Relaxed structures from a DFT study of GaMe3 adsorbed on bare Si0.5Ge0.5(100), with buckled dimers (p(2×2))

They can include metastable forms and reference structures, such as a clean host or a free molecule. Learned potentials proposed many of the starting structures, and made any amorphous part.

A slab (C3GaGe28H25Si28), relaxed in r2SCAN+rVV10 with the first 32 atoms held:
85
Lattice="11.0667 0 0 0 11.0667 0 0 0 31" pbc="T T F"
H 3.598 0.842 5.015
H 9.121 0.841 5.006
H 4.704 1.916 5.021
H 10.257 1.954 5.036
H 0.807 3.582 5.037
H 6.372 3.599 5.017
H 1.93 4.685 5.029
H 7.483 4.721 5.046
H 9.133 6.326 5.044
H 3.584 6.371 5
H 4.724 7.489 5.036
H 10.237 7.505 5.044
H 0.831 9.102 5.049
H 6.342 9.119 5.042
H 1.928 10.234 5.017
H 7.467 10.225 5.018
Ge 2.767 0 5.959
Ge 8.3 0 5.959
Si 0 2.767 5.959
Ge 5.533 2.767 5.959
Ge 2.767 5.533 5.959
Si 8.3 5.533 5.959
Si 0 8.3 5.959
Si 5.533 8.3 5.959
Si 1.383 1.383 7.343
Ge 6.917 1.383 7.343
Si 4.15 4.15 7.343
Ge 9.683 4.15 7.343
Si 1.383 6.917 7.343
Si 6.917 6.917 7.343
Ge 4.15 9.683 7.343
Ge 9.683 9.683 7.343
Si 2.711 2.822 8.67
Si 0.043 5.529 8.707
Ge 5.551 5.512 8.729
Ge 2.775 8.252 8.739
Si 8.247 8.322 8.689
Si 5.541 11.052 8.712
Ge 11.063 0.043 8.758
Ge 8.346 2.723 8.788
Ge 4.115 1.408 9.971
Ge 9.626 6.898 9.991
Si 1.412 9.69 10.023
Si 1.352 4.143 10.134
Si 6.955 4.131 10.075
Si 9.727 1.389 10.243
Ge 4.185 6.9 10.231
Ge 6.896 9.686 10.172
Si 2.76 11.061 11.322
Ge 5.507 2.778 11.401
Si 8.259 5.547 11.39
Ge 11.058 8.34 11.362
Si 0.023 2.788 11.582
Ge 2.764 5.446 11.617
Si 5.579 8.281 11.639
Ge 8.316 0.018 11.655
Si 1.516 1.379 12.818
Si 4.116 9.772 12.776
Ge 9.566 4.169 12.922
Si 7.002 6.832 12.89
Ge 1.369 6.983 12.932
Ge 6.976 1.571 13.049
Ge 4.192 4.022 13.012
Si 9.617 9.519 12.963
Si 4.855 0.746 13.633
Si 0.557 10.476 13.591
Si 10.31 6.278 13.674
Si 6.031 5.08 14.15
Ge 2.328 8.895 14.148
Ge 3.142 2.248 14.487
Ge 8.638 7.85 14.461
Ge 7.844 3.346 14.6
H 4.585 6.521 15.526
C 5.373 5.8 15.782
H 6.152 6.324 16.341
H 5.385 9.305 16.33
H 4.933 5.03 16.418
Ga 3.014 8.415 16.452
H 1.903 6.165 16.804
C 4.567 9.441 17.041
H 4.319 10.505 17.056
C 1.959 7.078 17.402
H 0.938 7.441 17.537
H 4.908 9.141 18.032
H 2.384 6.838 18.377

A slab (C3GaGe28H25Si28), relaxed in r2SCAN+rVV10 with the first 32 atoms held:
85
Lattice="11.0667 0 0 0 11.0667 0 0 0 31" pbc="T T F"
H 3.598 0.842 5.015
H 9.121 0.841 5.006
H 4.704 1.916 5.021
H 10.257 1.954 5.036
H 0.807 3.582 5.037
H 6.372 3.599 5.017
H 1.93 4.685 5.029
H 7.483 4.721 5.046
H 9.133 6.326 5.044
H 3.584 6.371 5
H 4.724 7.489 5.036
H 10.237 7.505 5.044
H 0.831 9.102 5.049
H 6.342 9.119 5.042
H 1.928 10.234 5.017
H 7.467 10.225 5.018
Ge 2.767 0 5.959
Ge 8.3 0 5.959
Si 0 2.767 5.959
Ge 5.533 2.767 5.959
Ge 2.767 5.533 5.959
Si 8.3 5.533 5.959
Si 0 8.3 5.959
Si 5.533 8.3 5.959
Si 1.383 1.383 7.343
Ge 6.917 1.383 7.343
Si 4.15 4.15 7.343
Ge 9.683 4.15 7.343
Si 1.383 6.917 7.343
Si 6.917 6.917 7.343
Ge 4.15 9.683 7.343
Ge 9.683 9.683 7.343
Si 2.707 2.827 8.674
Si 0.047 5.519 8.703
Ge 5.542 5.52 8.723
Ge 2.767 8.26 8.743
Si 8.246 8.316 8.682
Si 5.538 11.064 8.719
Ge 0.007 0.037 8.76
Ge 8.348 2.719 8.787
Ge 4.099 1.414 9.985
Ge 9.657 6.92 9.971
Si 1.416 9.695 10.049
Si 1.352 4.138 10.149
Si 6.961 4.153 10.054
Si 9.736 1.383 10.238
Ge 4.17 6.891 10.23
Ge 6.89 9.674 10.166
Si 8.33 5.512 11.345
Ge 5.55 2.785 11.396
Ge 0.022 8.306 11.366
Si 2.775 11.058 11.365
Si 0.031 2.763 11.598
Ge 2.712 5.499 11.641
Si 5.534 8.3 11.631
Ge 8.336 11.052 11.632
Si 7.01 6.835 12.807
Si 1.509 1.348 12.856
Ge 9.603 4.197 12.89
Si 9.717 9.562 12.928
Si 4.031 9.698 12.858
Ge 6.945 1.495 13.002
Ge 4.077 3.991 13.04
Ge 1.33 7.039 12.98
Si 0.722 10.361 13.621
Si 4.836 0.656 13.663
Si 6.213 4.792 13.656
Si 10.583 5.991 14.15
Ge 8.838 7.715 14.199
Ge 3.136 2.198 14.536
Ge 7.904 3.248 14.515
Ge 2.38 8.793 14.462
H 6.824 10.568 15.608
H 0.74 4.716 15.886
C 11.029 5.484 15.908
H 5.33 9.629 15.88
Ga 7.315 8.072 16.038
C 6.364 9.78 16.207
H 10.16 5.074 16.427
H 0.34 6.338 16.473
H 7.296 5.598 16.795
C 6.907 6.538 17.187
H 5.829 6.448 17.335
H 6.333 10.098 17.252
H 7.361 6.713 18.167

A slab (C3GaGe28H25Si28), relaxed in r2SCAN+rVV10 with the first 32 atoms held:
85
Lattice="11.0667 0 0 0 11.0667 0 0 0 31" pbc="T T F"
H 3.598 0.842 5.015
H 9.121 0.841 5.006
H 4.704 1.916 5.021
H 10.257 1.954 5.036
H 0.807 3.582 5.037
H 6.372 3.599 5.017
H 1.93 4.685 5.029
H 7.483 4.721 5.046
H 9.133 6.326 5.044
H 3.584 6.371 5
H 4.724 7.489 5.036
H 10.237 7.505 5.044
H 0.831 9.102 5.049
H 6.342 9.119 5.042
H 1.928 10.234 5.017
H 7.467 10.225 5.018
Ge 2.767 0 5.959
Ge 8.3 0 5.959
Si 0 2.767 5.959
Ge 5.533 2.767 5.959
Ge 2.767 5.533 5.959
Si 8.3 5.533 5.959
Si 0 8.3 5.959
Si 5.533 8.3 5.959
Si 1.383 1.383 7.343
Ge 6.917 1.383 7.343
Si 4.15 4.15 7.343
Ge 9.683 4.15 7.343
Si 1.383 6.917 7.343
Si 6.917 6.917 7.343
Ge 4.15 9.683 7.343
Ge 9.683 9.683 7.343
Si 2.711 2.822 8.67
Si 0.043 5.528 8.706
Ge 5.551 5.512 8.73
Ge 2.775 8.252 8.739
Si 8.246 8.322 8.688
Si 5.54 11.052 8.712
Ge 11.063 0.043 8.758
Ge 8.346 2.723 8.788
Ge 4.113 1.407 9.973
Ge 9.624 6.897 9.989
Si 1.411 9.689 10.023
Si 1.352 4.142 10.133
Si 6.953 4.13 10.075
Si 9.727 1.389 10.243
Ge 4.186 6.901 10.231
Ge 6.895 9.686 10.172
Si 2.759 11.058 11.326
Ge 5.505 2.777 11.402
Si 8.259 5.546 11.389
Ge 11.054 8.339 11.358
Si 0.023 2.788 11.583
Ge 2.763 5.447 11.615
Si 5.579 8.281 11.64
Ge 8.316 0.018 11.655
Si 1.516 1.379 12.819
Si 4.118 9.773 12.782
Ge 9.568 4.171 12.922
Si 7.004 6.832 12.889
Ge 1.369 6.986 12.925
Ge 6.978 1.573 13.05
Ge 4.192 4.025 13.012
Si 9.617 9.519 12.961
Si 4.856 0.75 13.635
Si 0.557 10.476 13.591
Si 10.313 6.279 13.673
Si 6.032 5.082 14.149
Ge 2.327 8.895 14.148
Ge 3.142 2.25 14.487
Ge 8.64 7.85 14.461
Ge 7.845 3.349 14.6
H 4.622 6.564 15.515
C 5.375 5.809 15.778
H 4.896 5.049 16.398
H 6.162 6.299 16.355
Ga 2.921 8.328 16.458
H 5.273 9.272 16.518
H 1.882 6.026 16.637
C 4.417 9.342 17.193
C 1.835 6.921 17.263
H 0.79 7.237 17.3
H 4.144 10.398 17.265
H 4.713 8.983 18.178
H 2.168 6.668 18.269

A slab (C3GaGe28H25Si28), relaxed in r2SCAN+rVV10 with the first 32 atoms held:
85
Lattice="11.0667 0 0 0 11.0667 0 0 0 31" pbc="T T F"
H 3.598 0.842 5.015
H 9.121 0.841 5.006
H 4.704 1.916 5.021
H 10.257 1.954 5.036
H 0.807 3.582 5.037
H 6.372 3.599 5.017
H 1.93 4.685 5.029
H 7.483 4.721 5.046
H 9.133 6.326 5.044
H 3.584 6.371 5
H 4.724 7.489 5.036
H 10.237 7.505 5.044
H 0.831 9.102 5.049
H 6.342 9.119 5.042
H 1.928 10.234 5.017
H 7.467 10.225 5.018
Ge 2.767 0 5.959
Ge 8.3 0 5.959
Si 0 2.767 5.959
Ge 5.533 2.767 5.959
Ge 2.767 5.533 5.959
Si 8.3 5.533 5.959
Si 0 8.3 5.959
Si 5.533 8.3 5.959
Si 1.383 1.383 7.343
Ge 6.917 1.383 7.343
Si 4.15 4.15 7.343
Ge 9.683 4.15 7.343
Si 1.383 6.917 7.343
Si 6.917 6.917 7.343
Ge 4.15 9.683 7.343
Ge 9.683 9.683 7.343
Si 2.711 2.826 8.672
Si 0.034 5.524 8.702
Ge 5.542 5.516 8.723
Ge 2.769 8.263 8.736
Si 8.243 8.323 8.689
Si 5.546 11.056 8.715
Ge 0.012 0.03 8.768
Ge 8.348 2.719 8.787
Ge 4.073 1.368 9.972
Ge 9.634 6.906 9.981
Si 6.942 4.13 10.062
Si 1.352 4.15 10.133
Si 1.397 9.652 10.059
Si 9.734 1.386 10.236
Ge 4.19 6.918 10.215
Ge 6.903 9.696 10.182
Ge 5.51 2.744 11.377
Si 8.258 5.533 11.369
Ge 11.005 8.322 11.393
Si 2.743 11.04 11.358
Si 0.04 2.778 11.575
Ge 2.695 5.553 11.597
Si 5.543 8.318 11.638
Ge 8.383 11.041 11.663
Si 1.42 1.263 12.8
Ge 4.15 4.118 12.947
Ge 9.628 4.228 12.872
Si 7.065 6.957 12.879
Si 4.039 9.716 12.858
Ge 7.028 1.552 13.003
Ge 1.452 7.143 13.017
Si 9.764 9.568 12.985
Si 4.965 0.616 13.619
Si 10.4 6.347 13.645
Si 6.266 4.919 13.659
Si 0.512 10.588 14.111
Ge 3.212 2.193 14.153
Ge 7.923 3.336 14.533
Ge 8.715 7.896 14.471
Ge 2.376 8.914 14.525
H 10.384 1.043 15.72
H 0.16 3.741 15.717
C 11.054 0.184 15.812
H 1.395 4.973 15.969
H 0.863 0.473 16.405
Ga 2.356 2.656 16.386
C 0.979 4.047 16.375
H 10.536 10.475 16.381
H 0.577 4.241 17.369
H 3.269 0.656 17.692
C 3.061 1.698 17.935
H 4.005 2.163 18.23
H 2.376 1.744 18.782

A slab (C3GaGe28H25Si28), relaxed in r2SCAN+rVV10 with the first 32 atoms held:
85
Lattice="11.0667 0 0 0 11.0667 0 0 0 31" pbc="T T F"
H 3.598 0.842 5.015
H 9.121 0.841 5.006
H 4.704 1.916 5.021
H 10.257 1.954 5.036
H 0.807 3.582 5.037
H 6.372 3.599 5.017
H 1.93 4.685 5.029
H 7.483 4.721 5.046
H 9.133 6.326 5.044
H 3.584 6.371 5
H 4.724 7.489 5.036
H 10.237 7.505 5.044
H 0.831 9.102 5.049
H 6.342 9.119 5.042
H 1.928 10.234 5.017
H 7.467 10.225 5.018
Ge 2.767 0 5.959
Ge 8.3 0 5.959
Si 0 2.767 5.959
Ge 5.533 2.767 5.959
Ge 2.767 5.533 5.959
Si 8.3 5.533 5.959
Si 0 8.3 5.959
Si 5.533 8.3 5.959
Si 1.383 1.383 7.343
Ge 6.917 1.383 7.343
Si 4.15 4.15 7.343
Ge 9.683 4.15 7.343
Si 1.383 6.917 7.343
Si 6.917 6.917 7.343
Ge 4.15 9.683 7.343
Ge 9.683 9.683 7.343
Si 2.71 2.823 8.67
Si 0.042 5.529 8.707
Ge 5.55 5.512 8.729
Ge 2.775 8.252 8.738
Si 8.247 8.322 8.689
Si 5.541 11.052 8.712
Ge 11.063 0.043 8.758
Ge 8.346 2.723 8.788
Ge 4.114 1.408 9.97
Ge 9.626 6.898 9.992
Si 1.412 9.689 10.023
Si 1.352 4.143 10.134
Si 6.954 4.131 10.075
Si 9.727 1.389 10.243
Ge 4.185 6.9 10.231
Ge 6.896 9.686 10.172
Si 2.759 11.062 11.321
Ge 5.506 2.777 11.401
Si 8.258 5.547 11.39
Ge 11.058 8.34 11.364
Si 0.023 2.788 11.583
Ge 2.764 5.447 11.618
Si 5.579 8.281 11.638
Ge 8.317 0.018 11.656
Si 1.516 1.379 12.817
Si 4.115 9.773 12.773
Ge 9.566 4.17 12.922
Si 7.001 6.832 12.89
Ge 1.37 6.983 12.935
Ge 6.977 1.572 13.049
Ge 4.192 4.021 13.011
Si 9.617 9.519 12.964
Si 4.855 0.746 13.631
Si 0.558 10.476 13.591
Si 10.309 6.279 13.675
Si 6.029 5.081 14.15
Ge 2.33 8.896 14.149
Ge 3.142 2.247 14.486
Ge 8.637 7.85 14.46
Ge 7.843 3.348 14.601
H 4.567 6.511 15.518
C 5.365 5.802 15.779
H 6.137 6.339 16.334
H 5.432 9.299 16.254
H 4.934 5.031 16.42
Ga 3.053 8.442 16.448
H 1.876 6.234 16.863
C 4.631 9.462 16.979
H 4.396 10.529 16.974
C 2.004 7.142 17.454
H 1.008 7.547 17.649
H 4.989 9.182 17.97
H 2.474 6.886 18.404

A slab (C3GaGe28H25Si28), relaxed in r2SCAN+rVV10 with the first 32 atoms held:
85
Lattice="11.0667 0 0 0 11.0667 0 0 0 31" pbc="T T F"
H 3.598 0.842 5.015
H 9.121 0.841 5.006
H 4.704 1.916 5.021
H 10.257 1.954 5.036
H 0.807 3.582 5.037
H 6.372 3.599 5.017
H 1.93 4.685 5.029
H 7.483 4.721 5.046
H 9.133 6.326 5.044
H 3.584 6.371 5
H 4.724 7.489 5.036
H 10.237 7.505 5.044
H 0.831 9.102 5.049
H 6.342 9.119 5.042
H 1.928 10.234 5.017
H 7.467 10.225 5.018
Ge 2.767 0 5.959
Ge 8.3 0 5.959
Si 0 2.767 5.959
Ge 5.533 2.767 5.959
Ge 2.767 5.533 5.959
Si 8.3 5.533 5.959
Si 0 8.3 5.959
Si 5.533 8.3 5.959
Si 1.383 1.383 7.343
Ge 6.917 1.383 7.343
Si 4.15 4.15 7.343
Ge 9.683 4.15 7.343
Si 1.383 6.917 7.343
Si 6.917 6.917 7.343
Ge 4.15 9.683 7.343
Ge 9.683 9.683 7.343
Si 5.534 0.002 8.721
Si 2.712 2.826 8.676
Si 0.047 5.513 8.697
Ge 5.543 5.523 8.719
Ge 2.764 8.26 8.738
Si 8.243 8.323 8.686
Ge 0.008 0.024 8.77
Ge 8.352 2.719 8.784
Ge 4.077 1.392 9.997
Si 6.944 4.136 10.048
Ge 9.654 6.905 9.959
Si 1.352 4.14 10.144
Si 1.416 9.669 10.067
Si 9.737 1.389 10.236
Ge 4.179 6.907 10.216
Ge 6.892 9.694 10.171
Si 8.281 5.539 11.329
Ge 5.535 2.779 11.4
Ge 11.023 8.303 11.379
Si 2.736 11.064 11.386
Ge 8.341 0.004 11.642
Si 0.066 2.74 11.592
Ge 2.728 5.507 11.617
Si 5.506 8.343 11.625
Ge 9.606 4.175 12.846
Si 6.962 6.869 12.79
Si 1.471 1.284 12.881
Si 9.786 9.629 12.906
Si 4.03 9.749 12.876
Ge 6.963 1.528 13.02
Ge 4.063 4.004 13.038
Ge 1.504 7.138 13.009
Si 4.829 0.717 13.645
Si 10.516 6.21 13.631
Si 6.181 4.832 13.656
Ge 8.76 7.799 14.124
Si 0.503 10.583 14.122
Ge 3.109 2.216 14.504
Ge 7.9 3.315 14.531
Ge 2.377 8.918 14.53
H 10.097 0.771 15.715
C 10.948 0.091 15.818
H 5.858 9.453 15.754
H 7.014 10.782 15.881
Ga 8.193 8.598 16.35
C 6.685 9.848 16.349
H 0.67 0.614 16.364
H 10.643 10.3 16.426
H 6.332 10.072 17.356
H 10.277 7.864 17.647
C 9.234 8.049 17.907
H 8.817 7.112 18.285
H 9.182 8.791 18.704

A slab (C3GaGe28H25Si28), relaxed in r2SCAN+rVV10 with the first 32 atoms held:
85
Lattice="11.0667 0 0 0 11.0667 0 0 0 31" pbc="T T F"
H 3.598 0.842 5.015
H 9.121 0.841 5.006
H 4.704 1.916 5.021
H 10.257 1.954 5.036
H 0.807 3.582 5.037
H 6.372 3.599 5.017
H 1.93 4.685 5.029
H 7.483 4.721 5.046
H 9.133 6.326 5.044
H 3.584 6.371 5
H 4.724 7.489 5.036
H 10.237 7.505 5.044
H 0.831 9.102 5.049
H 6.342 9.119 5.042
H 1.928 10.234 5.017
H 7.467 10.225 5.018
Ge 2.767 0 5.959
Ge 8.3 0 5.959
Si 0 2.767 5.959
Ge 5.533 2.767 5.959
Ge 2.767 5.533 5.959
Si 8.3 5.533 5.959
Si 0 8.3 5.959
Si 5.533 8.3 5.959
Si 1.383 1.383 7.343
Ge 6.917 1.383 7.343
Si 4.15 4.15 7.343
Ge 9.683 4.15 7.343
Si 1.383 6.917 7.343
Si 6.917 6.917 7.343
Ge 4.15 9.683 7.343
Ge 9.683 9.683 7.343
Si 5.533 0 8.724
Si 2.713 2.822 8.672
Si 0.051 5.514 8.696
Ge 5.544 5.527 8.718
Ge 2.766 8.258 8.743
Si 8.238 8.327 8.685
Ge 0.008 0.026 8.767
Ge 8.349 2.723 8.786
Ge 4.096 1.418 10
Si 6.944 4.144 10.048
Ge 9.651 6.908 9.951
Si 1.356 4.135 10.139
Si 1.435 9.696 10.065
Si 9.733 1.38 10.234
Ge 4.177 6.899 10.224
Ge 6.886 9.685 10.179
Si 8.289 5.544 11.328
Ge 5.572 2.773 11.4
Ge 11.049 8.306 11.36
Si 2.786 11.052 11.389
Ge 8.311 0.03 11.645
Si 0.06 2.74 11.582
Ge 2.758 5.456 11.623
Si 5.5 8.331 11.642
Si 6.957 6.843 12.791
Si 1.526 1.351 12.889
Ge 9.577 4.135 12.852
Si 9.708 9.601 12.906
Si 4.067 9.786 12.879
Ge 6.856 1.487 12.997
Ge 1.468 7.065 12.98
Ge 4.072 3.936 13.058
Si 6.187 4.789 13.636
Si 0.72 10.374 13.616
Si 10.485 6.156 13.658
Si 5.019 0.457 14.145
Ge 8.735 7.777 14.152
Ge 7.869 3.249 14.501
Ge 2.41 8.839 14.461
Ge 3.176 2.15 14.571
H 6.465 10.059 15.485
C 5.695 10.792 15.765
H 4.921 10.277 16.339
H 6.162 0.486 16.393
H 5.753 7.295 16.451
Ga 8.077 8.307 16.453
H 9.134 10.601 16.684
C 6.601 7.23 17.137
H 6.904 6.181 17.183
C 9.118 9.712 17.319
H 10.152 9.381 17.44
H 6.28 7.552 18.127
H 8.714 9.981 18.295

A slab (C3GaGe28H25Si28), relaxed in r2SCAN+rVV10 with the first 32 atoms held:
85
Lattice="11.0667 0 0 0 11.0667 0 0 0 31" pbc="T T F"
H 3.598 0.842 5.015
H 9.121 0.841 5.006
H 4.704 1.916 5.021
H 10.257 1.954 5.036
H 0.807 3.582 5.037
H 6.372 3.599 5.017
H 1.93 4.685 5.029
H 7.483 4.721 5.046
H 9.133 6.326 5.044
H 3.584 6.371 5
H 4.724 7.489 5.036
H 10.237 7.505 5.044
H 0.831 9.102 5.049
H 6.342 9.119 5.042
H 1.928 10.234 5.017
H 7.467 10.225 5.018
Ge 2.767 0 5.959
Ge 8.3 0 5.959
Si 0 2.767 5.959
Ge 5.533 2.767 5.959
Ge 2.767 5.533 5.959
Si 8.3 5.533 5.959
Si 0 8.3 5.959
Si 5.533 8.3 5.959
Si 1.383 1.383 7.343
Ge 6.917 1.383 7.343
Si 4.15 4.15 7.343
Ge 9.683 4.15 7.343
Si 1.383 6.917 7.343
Si 6.917 6.917 7.343
Ge 4.15 9.683 7.343
Ge 9.683 9.683 7.343
Si 5.535 0.001 8.721
Si 2.713 2.825 8.677
Si 0.047 5.513 8.697
Ge 5.544 5.522 8.719
Ge 2.765 8.26 8.738
Si 8.243 8.323 8.687
Ge 0.009 0.024 8.77
Ge 8.352 2.719 8.784
Ge 4.079 1.392 9.998
Si 6.945 4.136 10.049
Ge 9.655 6.906 9.959
Si 1.352 4.14 10.144
Si 1.419 9.669 10.067
Si 9.738 1.389 10.236
Ge 4.18 6.907 10.216
Ge 6.893 9.694 10.171
Si 8.283 5.539 11.33
Ge 5.537 2.778 11.402
Ge 11.026 8.305 11.378
Si 2.739 11.064 11.386
Ge 8.341 0.003 11.643
Si 0.067 2.74 11.592
Ge 2.729 5.507 11.617
Si 5.506 8.343 11.626
Ge 9.607 4.174 12.845
Si 6.961 6.867 12.792
Si 1.472 1.283 12.88
Si 9.787 9.628 12.906
Si 4.031 9.748 12.88
Ge 6.964 1.526 13.022
Ge 4.063 4.004 13.039
Ge 1.504 7.138 13.009
Si 4.83 0.717 13.646
Si 10.516 6.21 13.628
Si 6.181 4.83 13.658
Ge 8.761 7.798 14.123
Si 0.503 10.584 14.121
Ge 3.109 2.215 14.503
Ge 7.902 3.314 14.532
Ge 2.376 8.918 14.532
H 10.095 0.774 15.711
C 10.951 0.102 15.816
H 5.952 9.529 15.869
H 7.148 10.824 15.95
H 0.673 0.636 16.351
Ga 8.284 8.607 16.365
C 6.814 9.898 16.43
H 10.658 10.316 16.436
H 10.43 7.872 17.544
H 6.51 10.129 17.451
C 9.395 8.013 17.858
H 9.022 7.044 18.201
H 9.36 8.711 18.694
